Relaxed point defects in Sc7Ir8K15O30 (C2/m)

Each is one defect in a periodic cell, named by the atoms that it adds and removes. Nearby atoms may have rearranged, and its site needn't be the most stable one. Unless it was free, the lattice is the bulk crystal's, which may come from another functional.

One O vacancy (Ir8K15O29Sc7, charge +2), loosely relaxed in r2SCAN:
59
Lattice="1.1857 0 -9.3943 0 -9.6364 0 -8.7432 -4.8182 0.2298" pbc="T T T"
Sc 0.987 -6.59 -9.381
Sc 0.989 -3.049 -9.38
O -6.188 -12.793 -8.957
O -6.188 -6.484 -8.958
K -4.07 -11.316 -8.295
K -4.071 -7.962 -8.294
K -4.176 -4.819 -8.261
O -2.1 -9.636 -7.635
O -2.154 -6.439 -7.56
O -2.153 -3.199 -7.56
Ir -0.756 -8.025 -7.518
Ir -0.755 -1.612 -7.519
O 0.582 -9.637 -7.383
Sc -0.796 -4.82 -7.4
O 0.658 -6.389 -7.325
O 0.657 -3.248 -7.324
K -6.091 -9.635 -6.41
K -6.148 -12.844 -6.311
K -6.146 -6.43 -6.311
O -4.156 -11.263 -5.641
Sc -2.756 -9.638 -5.571
O -4.156 -8.014 -5.638
O -4.128 -4.82 -5.614
O -1.366 -8.017 -5.522
Ir -2.77 -6.427 -5.539
Ir -2.769 -3.213 -5.538
O -1.365 -1.622 -5.522
O -1.42 -4.82 -5.394
K 0.565 -6.478 -4.681
K 0.565 -3.163 -4.68
K -8.134 -4.819 -4.482
O -6.12 -9.641 -3.903
O -6.179 -12.827 -3.645
Ir -4.77 -11.255 -3.635
O -3.407 -9.639 -3.557
Ir -4.772 -8.023 -3.633
O -6.179 -6.45 -3.645
Sc -4.795 -4.82 -3.588
O -3.402 -6.453 -3.513
O -3.401 -3.188 -3.512
K -1.391 -8.008 -2.856
K -1.389 -1.631 -2.856
K -1.427 -4.819 -2.804
Sc -6.652 -9.64 -1.995
O -8.13 -4.82 -1.811
O -8.107 -11.123 -1.667
O -8.106 -8.155 -1.666
Ir -6.797 -12.822 -1.633
O -5.389 -11.258 -1.576
O -5.391 -8.024 -1.572
Ir -6.795 -6.456 -1.634
O -5.476 -4.82 -1.547
K -3.397 -9.639 -0.921
K -3.466 -6.434 -0.86
K -3.463 -3.205 -0.859
O -1.444 -8.095 -0.218
O -1.442 -1.544 -0.218
O -1.35 -4.82 -0.089
Sc -8.681 -4.819 0.212

One O vacancy (Ir8K15O29Sc7, charge +1, atomic moments summing to 0.5 μB), loosely relaxed in r2SCAN:
59
Lattice="1.1857 0 -9.3943 0 -9.6364 0 -8.7432 -4.8182 0.2298" pbc="T T T"
Sc 1.082 -6.52 -9.383
Sc 1.083 -3.12 -9.382
O -6.178 -12.834 -8.969
O -6.177 -6.444 -8.969
K -4.1 -11.307 -8.307
K -4.099 -7.972 -8.307
K -4.167 -4.819 -8.27
O -2.102 -9.637 -7.629
O -2.154 -6.439 -7.561
O -2.153 -3.198 -7.559
Ir -0.753 -8.019 -7.516
Ir -0.753 -1.617 -7.516
O 0.584 -9.637 -7.377
Sc -0.785 -4.819 -7.425
O 0.65 -6.392 -7.327
O 0.649 -3.244 -7.326
K -6.107 -9.636 -6.353
K -6.145 -12.835 -6.327
K -6.143 -6.439 -6.327
O -4.153 -11.261 -5.638
Sc -2.762 -9.638 -5.575
O -4.152 -8.015 -5.636
O -4.131 -4.819 -5.62
O -1.367 -8.017 -5.513
Ir -2.768 -6.426 -5.543
Ir -2.769 -3.213 -5.542
O -1.367 -1.622 -5.513
O -1.418 -4.819 -5.408
K 0.575 -6.468 -4.684
K 0.575 -3.173 -4.683
K -8.14 -4.82 -4.486
O -6.135 -9.639 -3.805
O -6.181 -12.831 -3.659
O -6.18 -6.447 -3.659
Ir -4.775 -11.252 -3.622
Ir -4.776 -8.026 -3.621
Sc -4.795 -4.82 -3.589
O -3.409 -9.639 -3.542
O -3.402 -6.448 -3.519
O -3.402 -3.193 -3.518
K -1.398 -8.009 -2.846
K -1.434 -4.821 -2.813
K -1.397 -1.631 -2.847
Sc -6.703 -9.64 -1.854
O -8.156 -11.167 -1.751
O -8.156 -8.111 -1.75
O -8.14 -4.821 -1.82
Ir -6.801 -12.829 -1.647
O -5.389 -11.268 -1.587
O -5.39 -8.012 -1.584
Ir -6.801 -6.449 -1.647
O -5.464 -4.82 -1.545
K -3.393 -9.637 -0.894
K -3.45 -6.446 -0.853
K -3.448 -3.192 -0.852
O -1.41 -8.055 -0.21
O -1.408 -1.585 -0.209
O -1.383 -4.819 -0.103
Sc -8.705 -4.821 0.212

One K vacancy (Ir8K14O30Sc7, charge -1), loosely relaxed in r2SCAN:
59
Lattice="1.1857 0 -9.3943 0 -9.6364 0 -8.7432 -4.8182 0.2298" pbc="T T T"
O -6.176 -9.618 -9.077
O -6.196 -12.85 -9.036
O -6.164 -6.423 -8.979
K -4.13 -8.075 -8.316
K -4.168 -4.691 -8.285
O -2.063 -9.641 -7.6
O -2.174 -6.447 -7.57
Ir -0.745 -8.011 -7.51
Sc -0.781 -4.818 -7.464
O -2.138 -3.159 -7.51
Ir -0.722 -1.618 -7.482
O 0.628 -9.611 -7.355
O 0.651 -6.38 -7.353
O 0.665 -3.265 -7.336
K -6.035 -12.764 -6.432
K -6.031 -9.699 -6.42
K -6.118 -6.441 -6.344
O -4.105 -11.272 -5.616
Sc -2.757 -9.684 -5.608
O -4.141 -8.031 -5.636
O -4.115 -4.811 -5.626
O -1.366 -8.02 -5.495
Ir -2.764 -6.438 -5.549
Ir -2.738 -3.211 -5.519
O -1.33 -1.62 -5.459
O -1.402 -4.838 -5.42
K -8.133 -14.442 -4.486
K -8.134 -11.272 -4.491
K -8.124 -8.026 -4.475
O -6.136 -9.64 -3.763
O -6.187 -12.838 -3.717
O -6.184 -6.439 -3.678
Ir -4.791 -11.244 -3.618
Ir -4.788 -8.037 -3.619
Sc -4.796 -4.801 -3.587
O -3.425 -9.641 -3.522
O -3.41 -6.438 -3.527
O -3.413 -3.204 -3.484
K -1.442 -8.027 -2.832
K -1.466 -4.808 -2.816
K -1.442 -1.629 -2.812
O -8.228 -11.206 -1.851
O -8.214 -8.06 -1.841
O -8.177 -4.84 -1.825
Ir -6.841 -12.838 -1.694
Sc -6.785 -9.649 -1.689
Ir -6.818 -6.443 -1.664
O -5.457 -11.273 -1.636
O -5.409 -8.016 -1.605
O -5.474 -4.814 -1.553
K -3.484 -9.7 -0.804
K -3.459 -6.456 -0.841
K -3.562 -3.079 -0.717
O -1.415 -8.029 -0.199
O -1.405 -1.601 -0.172
O -1.467 -4.805 -0.121
Sc -0.013 -9.628 -0.008
Sc -0.014 -3.201 -0.007
Sc -8.732 -11.25 0.221

One Sc vacancy (Ir8K15O30Sc6, charge -3), loosely relaxed in r2SCAN:
59
Lattice="1.1857 0 -9.3943 0 -9.6364 0 -8.7432 -4.8182 0.2298" pbc="T T T"
O -6.004 -13.025 -9.046
O -5.963 -9.4 -9.039
O -6.166 -6.419 -9.006
K -4.063 -7.93 -8.367
K -4.265 -11.286 -8.336
K -4.092 -4.876 -8.294
O -2.145 -9.702 -7.62
Sc -0.691 -4.891 -7.558
Ir -0.762 -8.045 -7.476
O -2.146 -6.462 -7.543
O -2.177 -3.188 -7.524
Ir -0.748 -1.649 -7.502
O 0.597 -9.664 -7.332
O 0.671 -3.254 -7.307
O 0.55 -6.433 -7.201
K -6.195 -12.793 -6.482
K -6.149 -9.693 -6.426
K -6.13 -6.447 -6.383
O -4.153 -8.025 -5.674
O -4.157 -11.233 -5.642
Sc -2.745 -9.611 -5.59
O -4.155 -4.806 -5.644
Ir -2.769 -6.406 -5.543
Ir -2.778 -3.206 -5.538
O -1.367 -1.62 -5.457
O -1.379 -7.997 -5.402
O -1.446 -4.797 -5.417
K 0.592 -9.61 -4.701
K 0.592 -6.414 -4.698
K 0.59 -3.216 -4.699
O -6.182 -12.815 -3.767
O -6.115 -9.616 -3.751
O -6.194 -6.44 -3.713
Ir -4.791 -11.224 -3.627
Ir -4.785 -8.026 -3.63
Sc -4.817 -4.793 -3.577
O -3.405 -9.624 -3.523
O -3.404 -6.416 -3.528
O -3.408 -3.207 -3.493
K -1.43 -1.629 -2.786
K -1.368 -7.977 -2.691
K -1.412 -4.877 -2.742
O -8.111 -11.255 -1.965
O -8.232 -8.073 -1.861
O -8.158 -4.847 -1.838
Ir -6.797 -12.864 -1.691
Ir -6.813 -6.469 -1.667
O -5.414 -11.283 -1.627
Sc -6.871 -9.71 -1.608
O -5.385 -8.009 -1.644
O -5.416 -4.885 -1.548
K -3.468 -9.694 -0.871
K -3.294 -6.47 -0.834
K -3.499 -3.115 -0.804
O -1.396 -1.6 -0.164
O -1.553 -8.207 -0.123
O -1.599 -4.583 -0.127
Sc 0.001 -9.508 -0.002
Sc -0.005 -3.24 -0.001

One Sc vacancy (Ir8K15O30Sc6, charge -2, atomic moments summing to 1 μB), loosely relaxed in r2SCAN:
59
Lattice="1.1857 0 -9.3943 0 -9.6364 0 -8.7432 -4.8182 0.2298" pbc="T T T"
O -6.013 -13.016 -9.09
O -5.968 -9.407 -9.042
O -6.165 -6.412 -9.005
K -4.072 -7.928 -8.353
K -4.251 -11.277 -8.328
K -4.091 -4.867 -8.304
O -2.115 -9.668 -7.597
O -2.143 -6.456 -7.554
Sc -0.708 -4.86 -7.562
Ir -0.754 -8.031 -7.491
O -2.173 -3.178 -7.526
Ir -0.747 -1.637 -7.496
O 0.602 -9.648 -7.333
O 0.663 -3.25 -7.312
O 0.524 -6.469 -7.204
K -6.18 -12.801 -6.476
K -6.162 -9.696 -6.424
K -6.135 -6.457 -6.377
O -4.154 -8.031 -5.671
O -4.156 -4.81 -5.655
O -4.171 -11.244 -5.641
Sc -2.781 -9.637 -5.562
Ir -2.77 -6.414 -5.553
O -1.382 -8.002 -5.456
Ir -2.778 -3.208 -5.538
O -1.373 -1.621 -5.462
O -1.448 -4.802 -5.424
K 0.592 -9.618 -4.7
K 0.591 -6.405 -4.698
K 0.59 -3.212 -4.699
O -6.178 -12.821 -3.716
O -6.113 -9.621 -3.744
O -6.189 -6.442 -3.708
Ir -4.791 -11.233 -3.618
Ir -4.783 -8.028 -3.629
Sc -4.782 -4.82 -3.606
O -3.405 -9.629 -3.512
O -3.39 -6.426 -3.53
O -3.408 -3.214 -3.497
K -1.426 -1.639 -2.791
K -1.381 -7.984 -2.697
K -1.399 -4.88 -2.743
O -8.087 -11.29 -1.964
O -8.223 -8.07 -1.855
O -8.163 -4.832 -1.837
Ir -6.805 -12.851 -1.679
Ir -6.814 -6.457 -1.672
O -5.416 -11.277 -1.617
Sc -6.854 -9.682 -1.604
O -5.388 -7.999 -1.641
O -5.444 -4.852 -1.571
K -3.47 -9.686 -0.86
K -3.307 -6.46 -0.841
K -3.489 -3.112 -0.817
O -1.395 -1.592 -0.163
O -1.546 -8.199 -0.079
O -1.594 -4.589 -0.124
Sc 0.001 -9.561 -0.003
Sc -0.003 -3.245 -0.001

One Ir vacancy (Ir7K15O30Sc7, charge -3), loosely relaxed in r2SCAN:
59
Lattice="1.1857 0 -9.3943 0 -9.6364 0 -8.7432 -4.8182 0.2298" pbc="T T T"
O -6.096 -9.616 -9.003
O -6.12 -6.445 -8.949
O -6.202 -12.83 -8.837
K -4.136 -11.3 -8.381
K -4.093 -7.996 -8.359
K -4.163 -4.801 -8.335
O -2.111 -9.652 -7.618
O -2.149 -6.443 -7.589
Ir -0.735 -8.03 -7.516
Sc -0.767 -4.825 -7.478
O -2.169 -3.208 -7.546
Ir -0.747 -1.63 -7.491
O 0.574 -9.661 -7.369
O 0.624 -6.389 -7.318
O 0.658 -3.247 -7.299
K -6.151 -12.863 -6.358
K -6.123 -9.665 -6.341
K -6.138 -6.413 -6.326
O -4.17 -11.274 -5.679
O -4.165 -8.028 -5.68
Sc -2.784 -9.656 -5.558
Ir -2.772 -6.432 -5.561
O -4.114 -4.843 -5.639
O -1.371 -8.043 -5.5
Ir -2.793 -3.231 -5.537
O -1.388 -1.615 -5.455
O -1.422 -4.829 -5.413
K 0.556 -3.195 -4.65
K -8.136 -14.441 -4.42
K -8.123 -11.294 -4.406
O -6.147 -12.847 -3.859
O -6.167 -9.616 -3.761
O -6.227 -6.453 -3.685
Ir -4.816 -11.234 -3.617
Ir -4.802 -8.015 -3.627
O -3.409 -6.453 -3.573
O -3.412 -9.599 -3.526
Sc -4.928 -4.748 -3.466
O -3.447 -3.184 -3.534
K -1.323 -7.996 -2.828
K -1.544 -4.76 -2.815
K -1.509 -1.667 -2.79
O -8.36 -10.99 -1.812
O -8.222 -8.017 -1.805
O -8.345 -4.978 -1.845
Sc -6.764 -9.735 -1.708
Ir -6.802 -6.426 -1.65
O -5.242 -11.047 -1.578
O -5.39 -7.983 -1.621
O -5.22 -5.004 -1.514
K -3.293 -9.579 -0.867
K -3.323 -6.53 -0.88
K -3.51 -3.16 -0.855
O -1.343 -8.029 -0.178
O -1.45 -4.774 -0.089
O -1.383 -1.622 -0.128
Sc -8.601 -4.765 0.122
Sc -8.655 -11.289 0.176
Sc -8.733 -8.016 0.214

One Ir vacancy (Ir7K15O30Sc7, charge -2, atomic moments summing to 1 μB), loosely relaxed in r2SCAN:
59
Lattice="1.1857 0 -9.3943 0 -9.6364 0 -8.7432 -4.8182 0.2298" pbc="T T T"
O -6.102 -9.618 -9.013
O -6.121 -6.439 -8.975
O -6.209 -12.837 -8.838
K -4.142 -11.301 -8.374
K -4.1 -7.997 -8.35
K -4.163 -4.802 -8.324
O -2.116 -9.657 -7.618
O -2.152 -6.448 -7.585
Ir -0.738 -8.031 -7.519
Sc -0.772 -4.829 -7.475
O -2.176 -3.206 -7.536
Ir -0.752 -1.634 -7.491
O 0.574 -9.666 -7.371
O 0.618 -6.394 -7.323
O 0.656 -3.247 -7.305
K -6.162 -12.86 -6.357
K -6.124 -9.668 -6.344
K -6.135 -6.424 -6.338
O -4.163 -8.035 -5.667
O -4.171 -11.275 -5.636
Sc -2.761 -9.644 -5.576
Ir -2.772 -6.434 -5.559
O -4.119 -4.843 -5.634
O -1.366 -8.038 -5.498
Ir -2.792 -3.227 -5.529
O -1.388 -1.616 -5.453
O -1.429 -4.828 -5.416
K 0.556 -3.196 -4.663
K -8.127 -14.431 -4.435
K -8.129 -11.287 -4.414
O -6.105 -12.817 -3.841
O -6.161 -9.617 -3.756
O -6.221 -6.444 -3.695
Ir -4.816 -11.236 -3.607
Ir -4.802 -8.015 -3.629
O -3.401 -6.457 -3.563
O -3.439 -9.613 -3.53
Sc -4.89 -4.768 -3.507
O -3.446 -3.184 -3.516
K -1.313 -8.009 -2.827
K -1.529 -4.752 -2.818
K -1.51 -1.659 -2.79
O -8.353 -10.989 -1.813
O -8.186 -7.989 -1.804
O -8.285 -5.024 -1.84
Sc -6.788 -9.731 -1.703
Ir -6.791 -6.418 -1.66
O -5.231 -11.042 -1.61
O -5.409 -7.953 -1.636
O -5.273 -5.036 -1.538
K -3.303 -9.571 -0.856
K -3.321 -6.516 -0.87
K -3.52 -3.173 -0.842
O -1.35 -8.031 -0.185
O -1.453 -4.767 -0.093
O -1.391 -1.618 -0.134
Sc -0.009 -3.2 -0.001
Sc -8.663 -11.291 0.183
Sc -8.62 -4.761 0.154

One interstitial O atom (Ir8K15O31Sc7, charge -2), loosely relaxed in r2SCAN:
61
Lattice="1.1857 0 -9.3943 0 -9.6364 0 -8.7432 -4.8182 0.2298" pbc="T T T"
O -6.272 -9.639 -9.13
O -6.241 -12.884 -9
O -6.242 -6.393 -9.002
K -4.152 -11.561 -8.428
K -4.149 -7.707 -8.434
K -4.166 -4.817 -8.229
O -1.806 -9.639 -7.686
Ir -0.654 -8.007 -7.505
O -2.099 -6.452 -7.524
O -2.1 -3.186 -7.523
Ir -0.653 -1.632 -7.506
O 0.714 -9.638 -7.353
Sc -0.746 -4.819 -7.43
O -4.19 -9.631 -7.259
O 0.695 -6.34 -7.349
O 0.696 -3.3 -7.344
K -6.115 -12.787 -6.342
K -6.111 -6.492 -6.344
K -6.226 -9.64 -6.2
Sc -2.97 -9.635 -5.865
O -4.112 -4.819 -5.585
O -4.129 -11.424 -5.468
O -1.339 -8.014 -5.523
O -4.128 -7.85 -5.464
Ir -2.702 -6.409 -5.491
Ir -2.702 -3.228 -5.491
O -1.34 -1.623 -5.525
O -1.277 -4.819 -5.416
K 0.55 -9.638 -4.741
K -8.118 -11.291 -4.47
K -8.119 -7.98 -4.468
O -6.189 -12.86 -3.66
O -6.104 -9.637 -3.67
O -6.188 -6.413 -3.661
Sc -4.799 -4.818 -3.575
Ir -4.767 -11.263 -3.55
O -3.455 -9.637 -3.515
Ir -4.768 -8.01 -3.546
O -3.379 -6.401 -3.462
O -3.379 -3.236 -3.462
K -1.468 -8.064 -2.898
K -1.468 -1.575 -2.897
K -1.422 -4.819 -2.839
O -8.242 -11.238 -1.864
O -8.242 -8.038 -1.861
O -8.184 -4.819 -1.842
Ir -6.85 -12.844 -1.658
Sc -6.819 -9.639 -1.67
Ir -6.849 -6.433 -1.661
O -5.46 -11.266 -1.558
O -5.463 -8.011 -1.557
O -5.472 -4.819 -1.504
K -3.511 -9.637 -0.803
K -3.433 -6.469 -0.85
K -3.434 -3.166 -0.848
O -1.426 -8.028 -0.237
O -1.425 -1.61 -0.239
O -1.498 -4.819 -0.132
Sc -0.072 -9.638 -0.02
Sc -0.037 -6.43 -0.005
Sc -0.038 -3.21 -0.004

One interstitial O atom (Ir8K15O31Sc7, charge -1, atomic moments summing to 1 μB), loosely relaxed in r2SCAN:
61
Lattice="1.1857 0 -9.3943 0 -9.6364 0 -8.7432 -4.8182 0.2298" pbc="T T T"
O -6.247 -9.639 -9.134
O -6.222 -12.877 -9.009
O -6.223 -6.4 -9.009
K -4.142 -11.497 -8.439
K -4.138 -7.77 -8.444
K -4.177 -4.816 -8.247
O -1.861 -9.641 -7.656
Ir -0.691 -8.004 -7.5
O -2.125 -6.43 -7.516
Sc -0.736 -4.819 -7.472
O -2.127 -3.208 -7.516
Ir -0.689 -1.637 -7.501
O 0.668 -9.638 -7.357
O 0.668 -6.363 -7.37
O 0.671 -3.279 -7.363
O -4.262 -9.63 -7.131
K -6.141 -12.794 -6.363
K -6.137 -6.486 -6.364
K -6.321 -9.641 -6.189
Sc -2.985 -9.636 -5.822
O -4.155 -4.82 -5.587
O -4.094 -11.516 -5.473
O -1.375 -7.944 -5.516
O -4.091 -7.76 -5.467
Ir -2.703 -6.347 -5.486
Ir -2.703 -3.291 -5.486
O -1.377 -1.693 -5.518
O -1.217 -4.819 -5.422
K 0.519 -9.638 -4.744
K -8.096 -11.299 -4.464
K -8.099 -7.973 -4.462
O -6.178 -12.854 -3.671
O -6.073 -9.636 -3.685
O -6.178 -6.42 -3.671
Ir -4.751 -11.275 -3.572
Ir -4.751 -7.998 -3.569
O -3.443 -9.637 -3.533
O -3.37 -6.381 -3.462
Sc -4.822 -4.818 -3.539
O -3.371 -3.256 -3.463
K -1.459 -8.054 -2.868
K -1.458 -1.583 -2.868
K -1.402 -4.819 -2.829
O -8.225 -11.24 -1.868
O -8.225 -8.035 -1.865
O -8.168 -4.819 -1.841
Ir -6.835 -12.842 -1.664
Sc -6.808 -9.638 -1.683
Ir -6.835 -6.433 -1.665
O -5.439 -11.257 -1.591
O -5.442 -8.018 -1.59
O -5.462 -4.819 -1.501
K -3.477 -9.637 -0.812
K -3.427 -6.468 -0.843
K -3.428 -3.167 -0.841
O -1.42 -8.035 -0.21
O -1.417 -1.605 -0.212
O -1.481 -4.818 -0.148
Sc -0.052 -9.638 -0.02
Sc -0.02 -6.429 -0.019
Sc -0.02 -3.21 -0.016

One interstitial O atom (Ir8K15O31Sc7, charge -3, atomic moments summing to 1 μB), loosely relaxed in r2SCAN:
61
Lattice="1.1857 0 -9.3943 0 -9.6364 0 -8.7432 -4.8182 0.2298" pbc="T T T"
Sc 1.088 -6.451 -9.389
Sc 1.131 -3.235 -9.382
Sc 1.051 -9.654 -9.316
O -6.272 -9.661 -9.133
O -6.274 -6.413 -9.067
O -6.296 -12.88 -9.018
K -4.188 -7.636 -8.47
K -4.233 -11.578 -8.407
K -4.311 -4.759 -8.233
O -1.638 -9.662 -7.671
Ir -0.598 -7.955 -7.565
O -2.337 -6.193 -7.516
O -2.117 -3.136 -7.527
Ir -0.564 -1.684 -7.481
O -4.026 -9.586 -7.378
Sc -0.808 -4.834 -7.433
O 0.704 -6.267 -7.342
O 0.736 -3.376 -7.335
O -7.78 -5.077 -7.058
K -6.166 -12.806 -6.323
K -6.098 -9.675 -6.272
K -5.989 -6.621 -6.329
Sc -2.865 -9.621 -5.93
O -1.324 -7.936 -5.565
O -4.138 -4.776 -5.567
O -4.138 -11.361 -5.479
Ir -2.724 -6.368 -5.481
Ir -2.716 -3.191 -5.495
O -1.301 -1.631 -5.502
O -4.059 -7.906 -5.436
O -1.313 -4.773 -5.401
K 0.551 -9.623 -4.75
K -8.117 -11.251 -4.488
K -8.093 -7.992 -4.49
O -6.198 -12.86 -3.659
O -6.107 -9.636 -3.692
O -6.173 -6.418 -3.688
Sc -4.805 -4.825 -3.567
Ir -4.773 -11.258 -3.547
O -3.455 -9.652 -3.455
Ir -4.752 -8.026 -3.537
O -3.385 -3.223 -3.457
O -3.374 -6.411 -3.421
K -1.462 -8.079 -2.919
K -1.463 -1.574 -2.858
K -1.435 -4.817 -2.834
O -8.257 -11.24 -1.877
O -8.249 -8.054 -1.872
O -8.195 -4.826 -1.819
Ir -6.876 -12.852 -1.658
Sc -6.836 -9.655 -1.671
Ir -6.87 -6.438 -1.684
O -5.471 -11.273 -1.555
O -5.48 -8.021 -1.571
O -5.491 -4.822 -1.504
K -3.453 -6.466 -0.82
K -3.468 -3.175 -0.828
K -3.56 -9.643 -0.701
O -1.45 -8.046 -0.302
O -1.447 -1.652 -0.222
O -1.526 -4.818 -0.148

One interstitial K atom (Ir8K16O30Sc7, charge +1), loosely relaxed in r2SCAN:
61
Lattice="1.1857 0 -9.3943 0 -9.6364 0 -8.7432 -4.8182 0.2298" pbc="T T T"
Sc 1.142 -9.635 -9.383
Sc 1.165 -6.415 -9.384
Sc 1.152 -3.192 -9.378
O -6.199 -12.844 -9.01
O -6.144 -9.614 -9.018
O -6.199 -6.429 -8.958
K -4.043 -11.127 -8.473
K -4.129 -4.97 -8.427
K -4.154 -7.987 -8.288
O -2.15 -9.642 -7.649
Ir -0.838 -8.021 -7.598
O -2.184 -6.444 -7.571
Sc -0.822 -4.795 -7.461
O -2.257 -3.211 -7.534
Ir -0.821 -1.652 -7.521
O 0.491 -9.698 -7.401
O 0.577 -6.381 -7.355
O 0.606 -3.245 -7.326
K -5.326 -12.779 -6.765
K -6.105 -9.656 -6.319
K -6.16 -6.438 -6.326
K -7.524 -12.934 -5.57
O -4.043 -11.186 -5.57
Sc -2.724 -9.573 -5.573
O -4.148 -8.003 -5.62
O -4.091 -4.87 -5.603
O -1.296 -8.005 -5.518
Ir -2.74 -6.433 -5.536
Ir -2.74 -3.213 -5.487
O -1.388 -1.641 -5.494
O -1.426 -4.813 -5.404
K 0.597 -3.21 -4.728
K 0.502 -6.07 -4.433
K 0.461 -0.424 -4.323
O -6.101 -9.597 -3.71
O -6.123 -12.818 -3.612
Ir -4.761 -11.211 -3.591
Ir -4.753 -8.017 -3.591
O -6.165 -6.463 -3.639
Sc -4.774 -4.837 -3.578
O -3.385 -9.606 -3.527
O -3.359 -6.433 -3.515
O -3.417 -3.197 -3.486
K -1.375 -7.997 -2.841
K -1.5 -4.777 -2.748
K -1.539 -1.668 -2.749
O -8.184 -11.192 -1.763
O -8.217 -8.053 -1.831
Sc -6.775 -9.582 -1.661
O -8.136 -4.828 -1.723
Ir -6.801 -12.828 -1.64
O -5.415 -11.246 -1.614
O -5.38 -8.001 -1.573
Ir -6.8 -6.449 -1.621
O -5.456 -4.829 -1.559
K -3.385 -9.599 -0.923
K -3.414 -6.474 -0.867
K -3.477 -3.182 -0.821
O -1.416 -8.021 -0.234
O -1.437 -1.615 -0.182
O -1.457 -4.8 -0.106

One interstitial Sc atom (Ir8K15O30Sc8, charge +3), loosely relaxed in r2SCAN:
61
Lattice="1.1857 0 -9.3943 0 -9.6364 0 -8.7432 -4.8182 0.2298" pbc="T T T"
Sc -7.475 -11.187 -9.165
Sc -0.903 -9.642 -9.05
O -6.025 -12.773 -8.971
O -6.083 -9.638 -9.047
O -6.032 -6.501 -8.973
K -4.091 -11.281 -8.268
K -4.093 -7.994 -8.268
K -4.032 -4.821 -8.207
O -2.123 -9.638 -7.52
O 0.571 -9.641 -7.524
O -2.117 -6.426 -7.493
O -2.119 -3.216 -7.49
Ir -0.713 -7.9 -7.376
Sc -0.739 -4.821 -7.419
Ir -0.715 -1.744 -7.374
O 0.667 -6.401 -7.303
O 0.666 -3.242 -7.301
K -6.118 -12.84 -6.321
K -6.106 -9.639 -6.31
K -6.117 -6.438 -6.322
O -4.162 -11.27 -5.622
O -4.161 -8.008 -5.623
O -4.141 -4.819 -5.605
Sc -2.839 -9.64 -5.495
O -1.383 -7.99 -5.471
Ir -2.785 -6.409 -5.504
Ir -2.784 -3.231 -5.501
O -1.381 -1.649 -5.468
O -1.435 -4.82 -5.393
K 0.596 -9.637 -4.772
K -8.15 -11.247 -4.433
K -8.153 -8.029 -4.432
O -6.221 -12.837 -3.68
O -6.15 -9.637 -3.737
O -6.222 -6.438 -3.683
Ir -4.827 -11.267 -3.632
O -3.433 -9.637 -3.571
Ir -4.827 -8.008 -3.634
Sc -4.816 -4.82 -3.59
O -3.445 -6.441 -3.512
O -3.446 -3.198 -3.51
K -1.406 -7.972 -2.856
K -1.408 -1.667 -2.852
K -1.486 -4.82 -2.815
O -8.182 -4.818 -1.921
O -8.216 -11.205 -1.814
Sc -6.856 -9.639 -1.765
O -8.217 -8.071 -1.814
Ir -6.829 -12.835 -1.693
Ir -6.832 -6.439 -1.696
O -5.469 -11.327 -1.612
O -5.475 -7.946 -1.616
O -5.496 -4.82 -1.547
K -3.878 -9.629 -1.289
K -3.445 -6.41 -0.854
K -3.449 -3.23 -0.853
O -1.302 -7.951 -0.161
O -1.314 -1.701 -0.157
O -1.372 -4.822 -0.073
Sc -8.207 -4.814 0.082
Sc -8.661 -8.087 0.229

One interstitial Sc atom (Ir8K15O30Sc8, charge +2, atomic moments summing to 0.9 μB), loosely relaxed in r2SCAN:
61
Lattice="1.1857 0 -9.3943 0 -9.6364 0 -8.7432 -4.8182 0.2298" pbc="T T T"
O -6.092 -9.594 -9.093
O -6.138 -12.844 -9.007
O -6.05 -6.485 -8.969
Sc -1.01 -9.49 -8.792
K -4.274 -11.428 -8.308
K -4.068 -8.001 -8.284
K -4.06 -4.838 -8.21
O -2.427 -10.034 -7.59
O -2.099 -6.356 -7.471
O -2.123 -3.251 -7.476
O 0.564 -9.608 -7.445
O 0.909 -6.19 -7.37
Sc -0.667 -4.809 -7.419
Ir -0.755 -1.778 -7.364
Ir -0.609 -7.733 -7.274
O 0.72 -3.198 -7.307
K -6.134 -12.847 -6.328
K -5.998 -9.554 -6.335
K -6.104 -6.416 -6.32
O -4.181 -11.312 -5.603
Sc -2.819 -9.705 -5.582
O -4.125 -7.988 -5.617
O -4.138 -4.82 -5.593
O -1.417 -8.026 -5.485
Ir -2.778 -6.402 -5.488
Ir -2.781 -3.246 -5.488
O -1.407 -4.817 -5.383
O -1.367 -1.686 -5.433
K 0.596 -0.019 -4.764
K -8.114 -11.24 -4.459
K -8.123 -8.037 -4.442
O -6.138 -9.641 -3.756
O -6.217 -12.852 -3.682
O -6.199 -6.446 -3.671
Ir -4.829 -11.276 -3.634
O -3.442 -9.657 -3.628
Ir -4.801 -8.022 -3.638
Sc -4.805 -4.822 -3.575
O -3.431 -6.448 -3.492
O -3.441 -3.206 -3.486
K -1.402 -7.996 -2.869
K -1.471 -4.823 -2.816
K -1.425 -1.659 -2.837
O -8.197 -11.199 -1.853
O -8.166 -4.852 -1.942
Sc -6.829 -9.618 -1.76
O -8.219 -8.054 -1.827
Ir -6.838 -12.849 -1.702
Ir -6.805 -6.451 -1.685
O -5.481 -11.322 -1.611
O -5.423 -7.976 -1.603
O -5.485 -4.821 -1.535
K -3.75 -9.702 -1.315
K -3.437 -6.391 -0.843
K -3.446 -3.186 -0.814
O -1.334 -7.922 -0.234
O -1.394 -4.775 -0.093
O -1.362 -1.566 -0.136
Sc -8.345 -4.861 0.058
Sc -8.679 -11.184 0.201
Sc -8.682 -8.053 0.225
